Relaxed crystal structures

KAl(SeO4)2 (P-3), relaxed in r2SCAN:
{"group": "P-3", "cell": {"a": 4.89, "c": 8.195}, "sites": [["K", "1a", 0, 0, 0], ["Al", "1b", 0, 0, 0.5], ["Se", "2d", "1/3", "2/3", 0.2974], ["O", "2d", "1/3", "2/3", 0.1004], ["O", "6g", 0.038, 0.3271, 0.3622]]}

KAlBr4 (P212121), relaxed in r2SCAN:
{"group": "P2_12_12_1", "cell": {"a": 7.429, "b": 10.767, "c": 10.961}, "sites": [["K", "4a", 0.069, 0.0978, 0.3147], ["Al", "4a", 0.0221, 0.1615, 0.6968], ["Br", "4a", 0.0207, 0.8148, 0.9486], ["Br", "4a", 0.0948, 0.9772, 0.6005], ["Br", "4a", 0.241, 0.6374, 0.6926], ["Br", "4a", 0.2419, 0.7884, 0.325]]}

KAl(CN2)2 (I-42d), relaxed in r2SCAN:
{"group": "I-42d", "cell": {"a": 8.198, "c": 7.457}, "sites": [["K", "4b", 0, 0, 0.5], ["Al", "4a", 0, 0, 0], ["C", "8d", 0.1604, 0.25, 0.125], ["N", "16e", 0.1601, 0.1011, 0.1362]]}

KAl(CN2)2 (I4/mcm), relaxed in r2SCAN:
{"group": "I4/mcm", "cell": {"a": 7.2, "c": 9.384}, "sites": [["K", "4a", 0, 0, 0.25], ["Al", "4b", 0, 0.5, 0.25], ["C", "8h", 0.1418, 0.6418, 0], ["N", "16l", 0.1443, 0.6443, 0.1301]]}

KAl(CN2)2 (I4/mcm), relaxed in r2SCAN:
{"group": "I4/mcm", "cell": {"a": 7.478, "c": 9.422}, "sites": [["K", "4c", 0, 0, 0], ["Al", "4b", 0, 0.5, 0.25], ["C", "8h", 0.1337, 0.6337, 0], ["N", "16l", 0.1385, 0.6385, 0.1295]]}

KAlMo2O8 (R-3), relaxed in r2SCAN:
{"group": "R-3", "cell": {"a": 5.155, "c": 23.587}, "sites": [["K", "3b", 0, 0, 0.5], ["Al", "3a", 0, 0, 0], ["Mo", "6c", 0, 0, 0.2643], ["O", "6c", 0, 0, 0.1911], ["O", "18f", 0.3137, 0.0324, 0.0468]]}

KAl(CN2)2 (I41/acd), relaxed in r2SCAN:
{"group": "I4_1/acd", "origin": 1, "cell": {"a": 7.544, "c": 16.328}, "sites": [["K", "8b", 0, 0, 0.25], ["Al", "8a", 0, 0, 0], ["C", "16e", 0.25, 0.1216, 0.125], ["N", "32g", 0.1508, 0.1244, 0.0664]]}
